Relaxed structures from a DFT study of Ni on Al's site at the 1/2⟨110⟩ edge dislocation in Al (Fm-3m)

They can include metastable forms and reference structures, such as a clean host or a free molecule. Learned potentials proposed many of the starting structures, and made any amorphous part.

The defect in the dipole's cell (Al743Ni), relaxed in PBEsol with the first 506 atoms held:
744
Lattice="44.2214 0 0 0.0733 27.8419 2.4589 0 0 9.8355" pbc="T T T"
Al 5.705 1.381 0.748
Al 17.616 1.38 0.744
Al 8.663 1.494 0.717
Al 11.652 1.538 0.703
Al 14.649 1.497 0.713
Al 29.39 0.795 0.841
Al 26.454 0.918 0.82
Al 23.516 1.069 0.798
Al 44.054 1.094 0.795
Al 2.763 1.239 0.775
Al 20.571 1.227 0.774
Al 29.549 7.71 0.784
Al 32.38 7.662 0.786
Al 35.214 7.672 0.785
Al 38.047 7.735 0.78
Al 26.724 7.805 0.781
Al 40.875 7.838 0.775
Al 23.913 7.932 0.781
Al 43.688 7.966 0.775
Al 2.254 8.104 0.787
Al 21.132 8.079 0.795
Al 18.395 8.247 0.841
Al 4.997 8.258 0.827
Al 7.69 8.405 0.917
Al 15.707 8.394 0.939
Al 10.361 8.413 1.019
Al 13.035 8.398 1.031
Al 7.086 3.719 1.524
Al 16.238 3.718 1.517
Al 10.112 3.793 1.476
Al 13.195 3.79 1.47
Al 33.798 3.027 1.644
Al 27.994 3.139 1.628
Al 30.898 3.052 1.641
Al 36.697 3.073 1.636
Al 39.597 3.172 1.621
Al 25.085 3.265 1.61
Al 42.499 3.298 1.605
Al 1.188 3.435 1.587
Al 22.164 3.411 1.589
Al 4.118 3.578 1.564
Al 19.221 3.568 1.561
Al 30.992 10.008 1.591
Al 28.193 10.083 1.593
Al 25.406 10.202 1.598
Al 0.751 10.38 1.605
Al 22.637 10.352 1.61
Al 3.505 10.539 1.625
Al 19.889 10.521 1.634
Al 25.61 17.272 1.602
Al 22.864 17.443 1.628
Al 20.097 17.596 1.641
Al 6.101 17.719 1.649
Al 17.312 17.719 1.646
Al 8.904 17.8 1.65
Al 11.71 17.828 1.65
Al 14.514 17.8 1.649
Al 6.241 10.697 1.658
Al 17.155 10.689 1.668
Al 8.977 10.79 1.696
Al 11.7 10.8 1.716
Al 14.421 10.78 1.704
Al 11.655 6.036 2.095
Al 8.524 6.027 2.199
Al 14.783 6.018 2.173
Al 5.454 5.922 2.335
Al 17.883 5.912 2.322
Al 32.364 5.342 2.441
Al 29.497 5.393 2.436
Al 35.23 5.352 2.439
Al 38.097 5.42 2.431
Al 26.625 5.492 2.425
Al 40.967 5.527 2.42
Al 23.745 5.62 2.411
Al 43.842 5.652 2.407
Al 2.512 5.784 2.388
Al 20.845 5.761 2.386
Al 26.855 12.482 2.41
Al 24.095 12.63 2.425
Al 21.346 12.799 2.448
Al 24.37 19.717 2.442
Al 22.008 26.727 2.445
Al 4.394 26.88 2.424
Al 19.069 26.879 2.423
Al 7.321 27.003 2.404
Al 16.133 27.007 2.401
Al 4.802 12.976 2.467
Al 18.598 12.964 2.473
Al 7.563 13.094 2.491
Al 10.326 13.146 2.512
Al 13.083 13.143 2.515
Al 15.841 13.085 2.497
Al 21.592 19.866 2.459
Al 18.784 19.995 2.46
Al 7.463 20.091 2.46
Al 10.297 20.148 2.455
Al 13.13 20.15 2.454
Al 15.961 20.096 2.456
Al 27.911 26.417 2.5
Al 24.955 26.569 2.469
Al 22.045 1.147 3.245
Al 1.297 1.166 3.244
Al 4.233 1.311 3.221
Al 19.095 1.305 3.219
Al 7.181 1.444 3.191
Al 16.135 1.446 3.186
Al 10.153 1.526 3.166
Al 13.155 1.528 3.164
Al 30.964 7.679 3.245
Al 33.797 7.66 3.245
Al 36.631 7.697 3.241
Al 28.135 7.753 3.241
Al 39.463 7.782 3.236
Al 25.316 7.866 3.239
Al 42.284 7.9 3.233
Al 0.865 8.034 3.237
Al 22.517 8.003 3.244
Al 25.527 14.91 3.235
Al 30.859 0.752 3.307
Al 27.922 0.852 3.29
Al 24.986 0.992 3.268
Al 3.632 8.179 3.261
Al 19.757 8.16 3.271
Al 6.349 8.34 3.325
Al 17.047 8.333 3.343
Al 22.78 15.08 3.26
Al 20.027 15.244 3.281
Al 6.145 15.385 3.292
Al 17.263 15.379 3.293
Al 8.927 15.467 3.3
Al 11.709 15.494 3.305
Al 14.488 15.464 3.302
Al 26.151 21.96 3.344
Al 23.22 22.108 3.301
Al 20.329 22.245 3.282
Al 5.983 22.359 3.272
Al 8.851 22.444 3.263
Al 14.583 22.448 3.261
Al 17.453 22.364 3.269
Al 11.717 22.477 3.258
Al 9.027 8.428 3.433
Al 11.697 8.394 3.499
Al 14.37 8.41 3.452
Al 11.652 3.796 3.923
Al 2.65 3.506 4.036
Al 20.697 3.488 4.035
Al 17.735 3.647 4
Al 5.596 3.651 4.005
Al 8.59 3.769 3.958
Al 14.726 3.768 3.95
Al 32.348 3.03 4.102
Al 35.247 3.042 4.1
Al 29.447 3.089 4.094
Al 38.147 3.118 4.088
Al 26.541 3.199 4.078
Al 41.047 3.233 4.072
Al 23.627 3.337 4.059
Al 43.952 3.366 4.055
Al 29.592 10.04 4.051
Al 26.798 10.138 4.054
Al 24.019 10.274 4.062
Al 21.261 10.434 4.079
Al 2.13 10.458 4.072
Al 4.874 10.62 4.099
Al 18.521 10.609 4.109
Al 15.787 10.747 4.146
Al 7.609 10.757 4.136
Al 24.239 17.359 4.075
Al 21.483 17.522 4.095
Al 18.706 17.662 4.103
Al 7.502 17.765 4.108
Al 10.307 17.821 4.109
Al 13.113 17.821 4.108
Al 15.914 17.766 4.107
Al 24.828 24.307 4.126
Al 21.895 24.46 4.102
Al 4.472 24.598 4.084
Al 18.979 24.6 4.082
Al 7.372 24.71 4.068
Al 16.072 24.715 4.065
Al 10.271 24.779 4.057
Al 13.17 24.782 4.056
Al 10.341 10.801 4.169
Al 13.059 10.794 4.173
Al 10.096 6.039 4.586
Al 13.213 6.032 4.57
Al 6.968 5.985 4.738
Al 16.353 5.978 4.715
Al 19.376 5.836 4.822
Al 3.973 5.853 4.828
Al 11.724 27.094 4.846
Al 33.797 5.339 4.899
Al 28.062 5.438 4.89
Al 30.931 5.361 4.898
Al 36.663 5.38 4.894
Al 39.532 5.47 4.885
Al 25.187 5.554 4.878
Al 42.403 5.588 4.873
Al 1.063 5.718 4.858
Al 22.299 5.689 4.859
Al 28.239 12.423 4.863
Al 25.473 12.552 4.875
Al 22.72 12.714 4.894
Al 3.424 12.899 4.914
Al 19.973 12.884 4.919
Al 6.181 13.042 4.938
Al 17.221 13.032 4.944
Al 25.742 19.634 4.881
Al 22.986 19.793 4.912
Al 20.191 19.933 4.919
Al 6.047 20.046 4.921
Al 17.374 20.05 4.917
Al 8.88 20.126 4.916
Al 14.546 20.129 4.914
Al 11.713 20.156 4.913
Al 26.432 26.49 4.943
Al 23.481 26.648 4.915
Al 2.931 26.811 4.892
Al 20.538 26.804 4.893
Al 5.857 26.946 4.872
Al 17.601 26.947 4.871
Al 8.787 27.05 4.854
Al 14.664 27.054 4.852
Al 8.945 13.128 4.961
Al 14.462 13.121 4.967
Al 11.705 13.151 4.976
Al 8.663 1.494 5.635
Al 11.652 1.538 5.621
Al 14.649 1.497 5.631
Al 26.454 0.919 5.738
Al 23.516 1.069 5.716
Al 44.054 1.094 5.713
Al 2.763 1.239 5.692
Al 20.571 1.227 5.692
Al 5.705 1.381 5.666
Al 17.616 1.38 5.662
Al 29.549 7.71 5.702
Al 32.38 7.662 5.704
Al 35.214 7.672 5.702
Al 38.047 7.735 5.698
Al 26.724 7.805 5.698
Al 40.875 7.838 5.693
Al 23.913 7.932 5.698
Al 43.688 7.966 5.693
Al 2.254 8.104 5.704
Al 21.132 8.079 5.712
Al 4.997 8.258 5.745
Al 26.903 14.833 5.681
Al 24.154 14.994 5.707
Al 21.405 15.164 5.73
Al 4.758 15.325 5.746
Al 18.647 15.317 5.747
Al 21.772 22.178 5.749
Al 4.548 22.304 5.736
Al 18.89 22.308 5.734
Al 7.418 22.407 5.726
Al 16.018 22.412 5.723
Al 10.284 22.468 5.719
Al 13.15 22.47 5.718
Al 29.39 0.795 5.759
Al 18.395 8.247 5.759
Al 7.69 8.405 5.835
Al 7.536 15.433 5.756
Al 15.876 15.428 5.757
Al 10.318 15.488 5.762
Al 13.099 15.486 5.763
Al 24.678 22.036 5.776
Al 10.361 8.413 5.937
Al 13.035 8.397 5.948
Al 15.707 8.394 5.856
Al 7.086 3.719 6.442
Al 16.238 3.718 6.435
Al 10.112 3.792 6.393
Al 13.195 3.789 6.388
Al 27.994 3.139 6.546
Al 39.597 3.172 6.539
Al 25.085 3.265 6.528
Al 42.499 3.298 6.522
Al 1.188 3.435 6.505
Al 22.164 3.411 6.507
Al 4.118 3.578 6.481
Al 19.221 3.568 6.479
Al 30.992 10.008 6.509
Al 28.193 10.083 6.511
Al 25.406 10.202 6.516
Al 0.751 10.38 6.522
Al 22.637 10.352 6.528
Al 3.505 10.539 6.543
Al 25.61 17.272 6.52
Al 22.864 17.443 6.545
Al 20.435 24.532 6.55
Al 5.922 24.658 6.534
Al 17.525 24.662 6.532
Al 8.822 24.752 6.52
Al 11.72 24.79 6.514
Al 14.621 24.756 6.518
Al 33.798 3.027 6.561
Al 30.898 3.052 6.558
Al 36.697 3.073 6.554
Al 19.889 10.521 6.552
Al 6.241 10.697 6.576
Al 17.155 10.689 6.586
Al 8.977 10.79 6.614
Al 11.7 10.8 6.634
Al 14.421 10.78 6.622
Al 20.097 17.596 6.559
Al 6.101 17.719 6.567
Al 17.312 17.719 6.564
Al 8.904 17.8 6.567
Al 11.71 17.828 6.567
Al 14.514 17.8 6.566
Al 26.307 24.227 6.601
Al 23.359 24.385 6.572
Al 11.655 6.036 7.013
Al 8.525 6.027 7.116
Al 14.782 6.018 7.09
Al 17.883 5.912 7.24
Al 38.097 5.42 7.349
Al 26.625 5.492 7.343
Al 40.967 5.527 7.338
Al 23.745 5.62 7.328
Al 43.842 5.652 7.325
Al 2.512 5.784 7.306
Al 20.845 5.761 7.304
Al 5.454 5.922 7.253
Al 26.855 12.481 7.327
Al 24.095 12.63 7.343
Al 4.394 26.88 7.342
Al 19.069 26.879 7.341
Al 7.321 27.003 7.321
Al 16.133 27.007 7.319
Al 10.255 27.081 7.307
Al 13.195 27.084 7.307
Al 32.364 5.342 7.358
Al 29.497 5.393 7.354
Al 35.23 5.352 7.356
Al 21.346 12.799 7.365
Al 4.802 12.976 7.385
Al 18.598 12.964 7.391
Al 7.563 13.094 7.408
Al 10.326 13.146 7.43
Al 13.083 13.143 7.433
Al 15.841 13.085 7.415
Al 24.37 19.717 7.36
Al 21.592 19.866 7.376
Al 18.784 19.995 7.377
Al 7.463 20.091 7.377
Al 10.297 20.148 7.373
Al 13.13 20.15 7.372
Al 15.961 20.096 7.374
Al 27.911 26.417 7.418
Al 24.955 26.569 7.387
Al 22.008 26.727 7.363
Al 4.233 1.311 8.139
Al 19.095 1.305 8.136
Al 7.181 1.444 8.108
Al 16.135 1.446 8.104
Al 10.153 1.526 8.083
Al 13.154 1.528 8.081
Al 30.859 0.752 8.224
Al 27.922 0.852 8.207
Al 24.986 0.992 8.185
Al 22.045 1.147 8.163
Al 1.297 1.166 8.161
Al 30.964 7.68 8.162
Al 33.797 7.66 8.162
Al 36.631 7.697 8.159
Al 28.135 7.753 8.158
Al 39.463 7.782 8.153
Al 25.316 7.866 8.156
Al 42.284 7.9 8.15
Al 0.865 8.034 8.155
Al 22.518 8.003 8.161
Al 3.632 8.179 8.178
Al 19.757 8.159 8.188
Al 6.349 8.34 8.242
Al 25.527 14.91 8.153
Al 22.78 15.08 8.178
Al 20.027 15.244 8.198
Al 6.145 15.385 8.21
Al 17.263 15.379 8.211
Al 8.927 15.467 8.218
Al 11.709 15.494 8.223
Al 14.488 15.464 8.22
Al 23.22 22.108 8.219
Al 20.329 22.245 8.2
Al 5.983 22.359 8.19
Al 8.851 22.444 8.18
Al 14.583 22.448 8.178
Al 17.453 22.364 8.187
Al 11.717 22.477 8.176
Al 17.047 8.334 8.26
Al 26.151 21.96 8.262
Al 9.026 8.428 8.35
Al 11.697 8.394 8.416
Al 14.37 8.41 8.369
Al 11.652 3.796 8.841
Al 17.735 3.647 8.917
Al 5.597 3.651 8.922
Al 8.59 3.769 8.875
Al 14.726 3.768 8.867
Al 32.348 3.03 9.02
Al 35.247 3.042 9.017
Al 29.447 3.089 9.011
Al 38.147 3.118 9.005
Al 26.541 3.199 8.996
Al 41.047 3.233 8.989
Al 23.627 3.337 8.976
Al 43.952 3.366 8.972
Al 2.649 3.506 8.953
Al 20.697 3.488 8.953
Al 29.592 10.04 8.968
Al 26.798 10.138 8.971
Al 24.019 10.274 8.979
Al 21.261 10.434 8.996
Al 2.13 10.458 8.99
Al 4.874 10.62 9.017
Al 18.522 10.609 9.026
Al 24.239 17.359 8.993
Al 21.483 17.522 9.012
Al 18.706 17.662 9.021
Al 7.502 17.765 9.025
Al 10.307 17.821 9.026
Al 13.113 17.821 9.025
Al 15.914 17.766 9.024
Al 24.828 24.307 9.044
Al 21.895 24.46 9.019
Al 4.472 24.598 9.001
Al 18.979 24.6 8.999
Al 7.372 24.71 8.985
Al 16.072 24.715 8.983
Al 10.271 24.779 8.975
Al 13.17 24.782 8.974
Al 15.787 10.747 9.063
Al 7.609 10.757 9.053
Al 10.341 10.801 9.086
Al 13.059 10.794 9.09
Al 10.095 6.039 9.503
Al 13.213 6.032 9.488
Al 16.352 5.978 9.631
Al 19.376 5.836 9.739
Al 3.973 5.853 9.745
Al 6.968 5.985 9.654
Al 33.797 5.339 9.816
Al 28.062 5.438 9.807
Al 30.931 5.361 9.815
Al 36.663 5.38 9.811
Al 39.532 5.47 9.802
Al 25.187 5.554 9.795
Al 42.403 5.588 9.79
Al 1.063 5.718 9.775
Al 22.299 5.689 9.777
Al 28.239 12.423 9.78
Al 25.473 12.552 9.792
Al 22.72 12.714 9.812
Al 3.424 12.899 9.832
Al 19.973 12.884 9.837
Al 25.742 19.634 9.798
Al 22.986 19.793 9.829
Al 20.191 19.933 9.836
Al 6.047 20.046 9.838
Al 17.374 20.05 9.834
Al 8.88 20.126 9.833
Al 14.546 20.129 9.831
Al 11.713 20.156 9.83
Al 23.481 26.648 9.833
Al 2.931 26.811 9.81
Al 20.538 26.804 9.81
Al 5.857 26.946 9.79
Al 17.601 26.948 9.788
Al 8.787 27.05 9.771
Al 11.724 27.094 9.764
Al 14.664 27.054 9.77
Al 6.181 13.042 9.855
Al 17.221 13.032 9.861
Al 8.945 13.128 9.878
Al 14.462 13.122 9.884
Al 11.705 13.151 9.893
Al 26.432 26.49 9.86
Al 26.903 14.833 10.599
Al 24.154 14.994 10.624
Al 21.405 15.164 10.648
Al 7.418 22.407 10.643
Al 16.018 22.412 10.64
Al 10.284 22.468 10.636
Al 13.15 22.47 10.635
Al 4.758 15.325 10.664
Al 18.647 15.317 10.664
Al 7.536 15.433 10.673
Al 15.876 15.428 10.674
Al 10.318 15.488 10.68
Al 13.099 15.486 10.681
Al 24.677 22.036 10.693
Al 21.772 22.178 10.667
Al 4.548 22.304 10.654
Al 18.89 22.308 10.651
Al 17.525 24.662 11.449
Al 8.822 24.751 11.437
Al 11.72 24.79 11.431
Al 14.621 24.756 11.435
Al 26.307 24.227 11.519
Al 23.359 24.385 11.489
Al 20.435 24.532 11.468
Al 5.922 24.658 11.452
Al 10.255 27.081 12.225
Al 13.195 27.084 12.224
Al 35.272 0.734 0.849
Al 38.199 0.822 0.834
Al 41.122 0.943 0.813
Al 32.332 0.725 0.851
Al 31.097 17.039 1.53
Al 33.834 17.046 1.531
Al 33.797 9.992 1.589
Al 36.604 10.026 1.59
Al 39.403 10.111 1.592
Al 42.196 10.238 1.594
Al 28.352 17.113 1.566
Al 36.55 17.097 1.563
Al 39.236 17.192 1.594
Al 41.971 17.318 1.631
Al 0.519 17.461 1.639
Al 3.302 17.601 1.647
Al 32.517 19.429 2.193
Al 35.272 19.459 2.211
Ni 37.827 19.25 2.321
Al 29.814 19.414 2.288
Al 32.407 12.331 2.392
Al 35.19 12.338 2.396
Al 29.628 12.379 2.398
Al 37.967 12.412 2.403
Al 40.74 12.514 2.414
Al 43.509 12.658 2.425
Al 2.046 12.821 2.445
Al 27.112 19.547 2.39
Al 40.372 19.592 2.436
Al 1.465 26.738 2.443
Al 43.205 19.735 2.462
Al 1.8 19.868 2.467
Al 4.629 19.992 2.464
Al 30.881 26.31 2.526
Al 33.888 26.268 2.532
Al 36.868 26.312 2.52
Al 39.799 26.425 2.486
Al 42.754 26.591 2.465
Al 31.045 14.695 3.186
Al 33.801 14.674 3.179
Al 36.561 14.728 3.195
Al 28.283 14.772 3.21
Al 39.317 14.822 3.221
Al 42.078 14.932 3.245
Al 33.804 0.719 3.312
Al 36.737 0.769 3.304
Al 39.662 0.879 3.282
Al 42.586 1.017 3.261
Al 0.609 15.102 3.266
Al 3.371 15.256 3.282
Al 41.52 21.961 3.32
Al 0.223 22.112 3.299
Al 3.108 22.242 3.283
Al 38.489 21.649 3.371
Al 29.19 21.824 3.457
Al 32.32 21.785 3.586
Al 35.36 21.819 3.599
Al 32.395 9.993 4.049
Al 35.199 10.001 4.048
Al 38.004 10.062 4.048
Al 32.452 17.03 3.981
Al 35.158 17.024 3.996
Al 29.722 17.065 4.005
Al 37.892 17.131 3.985
Al 26.981 17.188 4.043
Al 40.803 10.169 4.051
Al 43.587 10.306 4.057
Al 40.643 17.195 4.072
Al 43.37 17.382 4.093
Al 1.912 17.533 4.102
Al 4.7 17.664 4.107
Al 39.891 24.13 4.13
Al 42.863 24.316 4.121
Al 1.564 24.465 4.1
Al 30.807 24.042 4.211
Al 33.857 24.041 4.242
Al 36.957 24.02 4.185
Al 27.793 24.149 4.163
Al 33.848 19.437 4.627
Al 36.537 19.449 4.597
Al 31.15 19.409 4.691
Al 39.155 19.43 4.841
Al 28.459 19.464 4.803
Al 31.017 12.348 4.854
Al 33.797 12.328 4.851
Al 36.578 12.36 4.855
Al 39.357 12.45 4.864
Al 42.128 12.582 4.878
Al 0.667 12.739 4.894
Al 41.847 19.65 4.906
Al 0.407 19.803 4.927
Al 3.217 19.932 4.925
Al 41.273 26.5 4.924
Al 44.219 26.663 4.911
Al 32.369 26.291 4.998
Al 35.387 26.282 4.99
Al 29.39 26.356 4.974
Al 38.34 26.371 4.963
Al 32.421 14.675 5.638
Al 35.179 14.678 5.645
Al 41.125 0.948 5.731
Al 29.662 14.723 5.655
Al 37.94 14.741 5.665
Al 40.701 14.856 5.698
Al 43.453 15.021 5.718
Al 1.99 15.181 5.734
Al 1.671 22.18 5.75
Al 32.331 0.725 5.77
Al 35.272 0.735 5.768
Al 38.199 0.817 5.754
Al 27.651 21.884 5.848
Al 40.039 21.876 5.789
Al 42.993 22.039 5.761
Al 30.765 21.792 5.997
Al 37.005 21.776 5.954
Al 33.858 21.78 6.081
Al 31.086 17.035 6.449
Al 33.804 17.02 6.441
Al 36.529 17.053 6.431
Al 33.797 9.99 6.507
Al 36.603 10.025 6.506
Al 39.405 10.112 6.508
Al 42.198 10.234 6.512
Al 28.347 17.112 6.483
Al 39.258 17.129 6.497
Al 41.993 17.302 6.547
Al 0.527 17.458 6.559
Al 3.306 17.6 6.564
Al 29.294 24.083 6.644
Al 38.438 24.091 6.626
Al 41.39 24.241 6.579
Al 0.108 24.394 6.568
Al 3.018 24.534 6.551
Al 32.339 24.026 6.699
Al 35.422 24.009 6.674
Al 32.474 19.419 7.115
Al 35.155 19.409 7.091
Al 29.795 19.414 7.207
Al 37.807 19.411 7.249
Al 32.407 12.33 7.311
Al 35.188 12.333 7.313
Al 29.629 12.379 7.317
Al 37.969 12.398 7.319
Al 40.745 12.506 7.332
Al 43.508 12.662 7.345
Al 27.105 19.546 7.308
Al 2.045 12.821 7.363
Al 40.484 19.579 7.376
Al 43.237 19.731 7.385
Al 1.812 19.868 7.386
Al 4.63 19.992 7.383
Al 30.878 26.31 7.449
Al 36.864 26.313 7.444
Al 39.812 26.44 7.405
Al 42.751 26.589 7.375
Al 1.465 26.738 7.359
Al 33.882 26.271 7.456
Al 31.041 14.693 8.104
Al 33.797 14.665 8.094
Al 36.558 14.695 8.113
Al 28.281 14.771 8.127
Al 39.325 14.782 8.146
Al 33.801 0.719 8.229
Al 36.736 0.773 8.221
Al 39.662 0.879 8.201
Al 42.589 1.02 8.181
Al 42.074 14.948 8.168
Al 0.608 15.106 8.187
Al 3.371 15.256 8.199
Al 41.552 21.983 8.227
Al 0.23 22.115 8.214
Al 3.11 22.243 8.202
Al 38.571 21.817 8.337
Al 29.19 21.826 8.375
Al 35.473 21.738 8.504
Al 32.33 21.776 8.519
Al 32.454 17.026 8.904
Al 35.168 17 8.908
Al 29.719 17.062 8.924
Al 37.896 17.051 8.919
Al 32.395 9.994 8.967
Al 35.2 10.004 8.967
Al 38.004 10.064 8.966
Al 40.802 10.171 8.969
Al 43.587 10.308 8.976
Al 26.98 17.186 8.962
Al 40.605 17.237 8.998
Al 43.354 17.389 9.018
Al 1.91 17.532 9.021
Al 4.699 17.664 9.026
Al 42.868 24.328 9.032
Al 1.566 24.467 9.019
Al 30.808 24.039 9.131
Al 36.942 24.019 9.122
Al 27.793 24.151 9.08
Al 39.922 24.171 9.064
Al 33.902 24.001 9.153
Al 36.478 19.313 9.645
Al 31.142 19.408 9.614
Al 33.827 19.422 9.563
Al 28.456 19.464 9.722
Al 31.018 12.35 9.773
Al 33.799 12.33 9.771
Al 36.58 12.365 9.777
Al 39.354 12.451 9.788
Al 42.125 12.588 9.797
Al 0.666 12.742 9.813
Al 41.82 19.672 9.846
Al 0.398 19.801 9.844
Al 3.216 19.932 9.845
Al 44.221 26.666 9.827
Al 39.074 19.52 9.87
Al 32.381 26.277 9.91
Al 35.38 26.283 9.91
Al 29.391 26.356 9.893
Al 38.338 26.363 9.889
Al 41.284 26.514 9.852
Al 29.663 14.724 10.574
Al 32.426 14.682 10.558
Al 35.181 14.683 10.566
Al 37.938 14.768 10.597
Al 40.696 14.869 10.615
Al 43.449 15.028 10.635
Al 1.989 15.182 10.652
Al 40.11 21.922 10.716
Al 43.009 22.052 10.681
Al 1.671 22.178 10.667
Al 27.651 21.885 10.764
Al 37.05 21.623 10.909
Al 30.758 21.793 10.913
Al 33.898 21.769 10.979
Al 41.402 24.252 11.515
Al 0.107 24.396 11.486
Al 3.019 24.533 11.469
Al 32.344 24.02 11.602
Al 35.449 23.994 11.591
Al 38.414 24.025 11.55
Al 29.292 24.084 11.564
